Relaxed structures from a DFT study of interstitial H in amorphous In-Ga-Zn oxide (In:Ga:Zn = 1:3:2)

They can include metastable forms and reference structures, such as a clean host or a free molecule. Learned potentials proposed many of the starting structures, and made any amorphous part.

A periodic cell (Ga36HIn12O96Zn24, charge -1), relaxed in r2SCAN:
169
Lattice="12.9295 0 0 0 12.9295 0 0 0 12.9295" pbc="T T T"
Ga 4.029 6.604 0.091
Ga 1.038 7.763 0.095
O 1.783 11.431 0.098
O 6.789 1.892 0.483
O 2.109 2.037 0.532
Ga 3.921 1.957 0.616
O 5.495 7.548 0.674
In 8.403 3.333 0.839
O 4.676 10.464 0.771
H 12.317 2.981 0.875
O 0.368 6.241 0.864
O 4.252 0.16 0.954
O 6.108 4.983 0.967
Ga 7.248 6.486 1.147
In 11.267 6.143 1.337
O 3.241 5.625 1.435
Ga 11.005 9.751 1.417
O 1.497 8.75 1.621
Ga 1.329 10.609 1.699
O 7.263 12.139 1.717
O 10.34 12.523 1.668
O 0.382 0.534 1.773
O 8.601 5.071 1.981
O 12.422 10.79 2.039
Ga 6.878 1.014 2.09
O 4.36 2.945 2.124
Ga 4.711 4.739 2.132
O 10.779 7.99 2.112
Ga 1.348 2.028 2.221
Zn 1.426 5.228 2.168
O 9.302 9.98 2.159
In 4.972 11.662 2.517
Ga 8.907 11.701 2.499
O 8.376 1.971 2.561
O 7.416 7.65 2.582
Ga 11.926 12.679 2.645
O 2.667 11.361 2.795
O 0.76 3.592 2.886
Ga 9.083 8.305 3.11
O 11.24 5.147 3.159
Ga 2.174 8.038 3.241
O 5.647 0.653 3.44
Zn 5.64 7.559 3.517
O 3.939 8.398 3.455
O 5.197 5.592 3.644
O 2.319 1.321 3.698
O 11.244 1.314 3.699
Ga 9.276 4.965 3.681
Zn 4.097 1.986 3.808
Zn 11.949 3.374 3.785
O 1.535 6.408 3.813
Ga 1.848 12.493 4.005
Ga 9.398 1.52 4.059
O 9.141 12.434 4.154
O 9.48 6.757 4.291
O 5.453 10.689 4.258
O 0.004 12.387 4.301
O 1.584 9.358 4.389
O 9.847 3.424 4.574
Zn 11.46 6.466 4.626
O 8.925 9.352 4.687
In 3.596 9.933 4.953
Zn 6.99 9.825 5.113
O 7.844 4.89 5.213
Zn 6.267 1.132 5.325
In 5.788 4.55 5.276
O 6.422 7.938 5.318
Ga 12.127 0.762 5.44
O 8.108 1.65 5.441
O 4.979 2.679 5.35
O 2.771 11.906 5.506
O 12.422 2.664 5.633
Ga 1.458 5.818 5.571
Zn 8 6.865 5.625
O 12.606 5.317 5.761
O 11.629 8.055 5.777
Zn 0.404 9.022 5.781
Ga 9.437 11.775 5.878
Ga 8.48 3.323 6.145
Ga 9.982 8.856 6.127
O 2.371 4.357 6.173
O 10.587 0.253 6.337
O 7.705 11.213 6.317
O 3.795 8.92 6.728
O 0.604 0.59 6.762
In 1.308 2.614 6.797
Ga 11.58 3.94 6.812
O 1.249 7.282 6.782
Zn 5.173 7.61 6.835
O 10.458 10.496 6.771
O 5.117 5.588 6.908
Ga 1.564 11.944 6.909
O 5.892 0.499 7.141
O 8.93 7.731 7.117
O 0.53 10.46 7.075
O 9.915 3.056 7.324
O 10.667 5.494 7.335
Zn 3.877 4.033 7.373
O 7.106 3.48 7.485
In 12.255 6.783 7.609
Zn 4.023 0.548 7.709
Ga 6.991 12.039 7.756
Zn 9.916 1.216 7.871
O 3.046 2.241 7.876
Zn 2.448 8.337 7.953
O 12.862 3.488 8.166
O 2.749 12.135 8.296
O 6.207 7.776 8.433
In 11.855 10.491 8.413
Zn 6.342 5.122 8.466
O 8.488 12.822 8.494
Zn 6.475 1.994 8.556
Zn 9.458 4.682 8.556
Ga 8.035 7.626 8.712
O 12.018 8.464 8.813
O 5.948 11.157 8.986
O 4.71 4.178 9.198
O 8.005 5.833 9.256
O 3.208 7.04 9.374
O 4.82 1.019 9.554
O 12.745 6.031 9.649
Zn 6.164 9.3 9.639
O 2.268 9.518 9.574
O 10.629 0.95 9.658
Ga 0.246 4.263 9.84
Ga 2.048 11.357 9.832
O 0.212 11.612 9.842
O 8.099 9.001 9.905
O 10.519 10.905 9.934
Ga 3.53 5.377 10.017
Ga 9.476 12.396 10.019
In 3.171 2.288 10.133
O 2.12 4.156 10.115
O 10.059 4.063 10.22
Ga 5.069 12.214 10.177
In 12.611 0.933 10.272
O 7.335 1.881 10.278
Ga 12.042 7.589 10.465
Ga 3.266 8.416 10.627
O 1.71 0.904 10.732
Zn 9.023 2.591 10.788
O 10.284 7.343 10.86
O 12.536 3 11.014
O 3.518 11.636 10.97
O 4.924 9.058 11.107
In 9.166 5.614 11.326
Zn 11.85 10.995 11.455
O 4.469 5.548 11.589
Ga 6.256 1.464 11.675
O 0.029 8.505 11.737
O 5.966 12.573 11.732
O 8.921 12.579 11.738
In 9.048 8.844 11.751
O 4.641 2.514 11.894
O 7.756 4.097 11.909
Zn 5.878 4.344 12.003
O 12.122 12.88 12.089
O 2.725 7.665 12.245
Ga 11.509 3.33 12.523
O 9.912 2.286 12.609
O 7.373 9.825 12.605
O 10.674 9.926 12.577
Zn 7.474 11.711 12.634
O 8.299 7.008 12.672
Zn 1.04 0.393 12.788
Zn 10.359 0.379 12.841
O 10.654 4.96 12.764
Ga 5.69 9.185 12.808
Ga 3.606 11.69 12.815

A periodic cell (Ga36HIn12O96Zn24, charge -1), relaxed in HSE06:
169
Lattice="12.9295 0 0 0 12.9295 0 0 0 12.9295" pbc="T T T"
Ga 4.047 6.602 0.099
Ga 1.06 7.746 0.107
O 1.786 11.431 0.108
O 6.777 1.888 0.485
O 2.107 2.025 0.544
Ga 3.912 1.949 0.619
O 5.503 7.56 0.665
O 4.683 10.47 0.769
O 4.253 0.153 0.946
H 12.315 3.009 0.857
In 8.384 3.32 0.862
O 0.392 6.238 0.893
O 6.095 5.004 0.967
Ga 7.25 6.491 1.141
In 11.305 6.145 1.349
O 3.256 5.625 1.439
Ga 11.005 9.744 1.407
O 1.505 8.746 1.628
Ga 1.325 10.601 1.697
O 7.281 12.133 1.705
O 10.345 12.527 1.667
O 0.366 0.54 1.772
O 8.577 5.049 1.984
O 12.42 10.781 2.032
Ga 6.874 0.992 2.081
O 4.361 2.946 2.113
Ga 4.715 4.736 2.136
O 10.769 7.984 2.09
Ga 1.343 2.017 2.226
Zn 1.447 5.216 2.187
O 9.32 9.984 2.173
In 4.949 11.653 2.518
Ga 8.917 11.704 2.494
O 8.366 1.949 2.555
O 7.424 7.647 2.575
Ga 11.925 12.677 2.646
O 2.656 11.36 2.791
O 0.755 3.578 2.882
Ga 9.085 8.306 3.105
O 11.23 5.151 3.156
Ga 2.178 8.036 3.249
O 5.645 0.632 3.428
Zn 5.64 7.551 3.52
O 3.938 8.397 3.461
O 5.209 5.58 3.644
O 2.328 1.304 3.684
O 11.24 1.31 3.704
Ga 9.273 4.966 3.67
Zn 4.107 1.974 3.789
Zn 11.947 3.38 3.79
O 1.562 6.403 3.827
Ga 1.846 12.486 4.008
Ga 9.396 1.518 4.051
O 9.143 12.428 4.15
O 9.477 6.753 4.28
O 5.434 10.685 4.251
O 0.003 12.391 4.291
O 1.589 9.345 4.401
O 9.834 3.423 4.553
Zn 11.441 6.464 4.643
O 8.922 9.341 4.688
In 3.594 9.918 4.96
Zn 6.988 9.839 5.114
O 7.844 4.89 5.217
Zn 6.271 1.138 5.327
O 4.996 2.684 5.318
In 5.799 4.546 5.269
O 6.426 7.946 5.311
Ga 12.127 0.767 5.431
O 8.113 1.654 5.432
O 2.757 11.881 5.503
O 12.419 2.666 5.641
Ga 1.445 5.815 5.577
Zn 8.005 6.875 5.616
O 12.597 5.314 5.749
O 11.623 8.059 5.788
Zn 0.394 9.034 5.786
Ga 9.444 11.776 5.874
Ga 8.486 3.323 6.134
Ga 9.978 8.862 6.132
O 2.353 4.356 6.182
O 10.592 0.25 6.326
O 7.713 11.226 6.324
O 0.623 0.598 6.728
O 3.788 8.895 6.716
In 1.305 2.614 6.801
Ga 11.594 3.95 6.82
O 1.235 7.271 6.792
Zn 5.188 7.606 6.829
O 10.453 10.497 6.775
O 5.127 5.574 6.892
Ga 1.555 11.943 6.906
O 5.886 0.498 7.145
O 8.932 7.731 7.115
O 0.503 10.477 7.075
O 9.922 3.076 7.311
Zn 3.864 4.047 7.377
O 10.7 5.501 7.365
O 7.117 3.464 7.479
In 12.258 6.799 7.625
Zn 4.013 0.547 7.72
Ga 6.998 12.05 7.761
Zn 9.935 1.23 7.852
O 3.039 2.243 7.876
Zn 2.464 8.303 7.96
O 12.879 3.497 8.162
O 2.735 12.126 8.294
O 6.216 7.798 8.42
In 11.85 10.484 8.424
Zn 6.35 5.097 8.452
O 8.474 12.861 8.506
Zn 6.485 1.98 8.553
Zn 9.473 4.692 8.568
Ga 8.033 7.622 8.708
O 12.024 8.465 8.831
O 5.952 11.17 8.987
O 4.705 4.188 9.191
O 8.002 5.833 9.243
O 3.215 7.027 9.391
O 10.687 0.913 9.601
O 4.798 1.01 9.562
Zn 6.177 9.309 9.637
O 2.283 9.496 9.576
O 12.752 6.03 9.651
Ga 0.261 4.267 9.837
Ga 2.044 11.324 9.822
O 8.105 8.986 9.906
O 10.51 10.915 9.921
O 0.218 11.594 9.852
Ga 3.536 5.368 10.034
Ga 9.493 12.421 10.004
In 3.161 2.281 10.126
O 2.129 4.149 10.122
O 10.027 4.068 10.243
Ga 5.055 12.208 10.177
In 12.619 0.943 10.281
O 7.292 1.913 10.299
Ga 12.039 7.575 10.476
Ga 3.28 8.405 10.634
O 1.697 0.932 10.73
Zn 8.944 2.653 10.848
O 10.277 7.344 10.85
O 12.52 3.016 10.999
O 3.505 11.634 10.969
O 4.93 9.063 11.104
In 9.173 5.628 11.345
Zn 11.822 11.019 11.449
O 4.473 5.545 11.597
Ga 6.225 1.451 11.683
In 9.047 8.838 11.743
O 5.963 12.565 11.722
O 8.934 12.605 11.72
O 0.024 8.455 11.764
O 4.626 2.507 11.898
O 7.76 4.116 11.944
Zn 5.871 4.329 12.023
O 12.112 12.896 12.081
O 2.742 7.663 12.254
Ga 11.498 3.362 12.506
O 9.903 2.319 12.632
O 7.378 9.831 12.584
O 10.668 9.917 12.57
Zn 7.492 11.718 12.613
O 8.293 7.015 12.665
Zn 1.029 0.387 12.796
Zn 10.354 0.408 12.847
O 10.686 5.008 12.756
Ga 5.699 9.194 12.802
Ga 3.603 11.683 12.814
